Relaxed structures from a DFT study of gaseous HfH4; name: hafnium tetrahydride

They can include metastable forms and fragments. An ion may have rearranged or come apart. Learned potentials proposed many of the starting structures.

The neutral form of HfH4 (4 H and 1 Hf atoms, singlet), relaxed in ωB97X-D3(BJ):
5
pbc="F F F"
Hf 0 0 0
H 0.449 -1.794 0.049
H 0.055 0.601 -1.748
H 1.202 0.965 1.022
H -1.706 0.227 0.677

The cation of HfH4 (4 H and 1 Hf atoms, charge +1, doublet), relaxed in ωB97X-D3(BJ):
5
pbc="F F F"
Hf 0.364 -0.289 -0.45
H 1.63 -1.164 0.481
H 1.196 1.062 -1.296
H -1.388 0.421 0.865
H -1.802 -0.03 0.4

The anion of HfH4 (4 H and 1 Hf atoms, charge -1, doublet), relaxed in ωB97X-D3(BJ):
5
pbc="F F F"
Hf 0 0 0
H 0.435 -1.867 0.322
H -0.034 0.889 -1.726
H 1.468 0.913 0.886
H -1.87 0.066 0.518
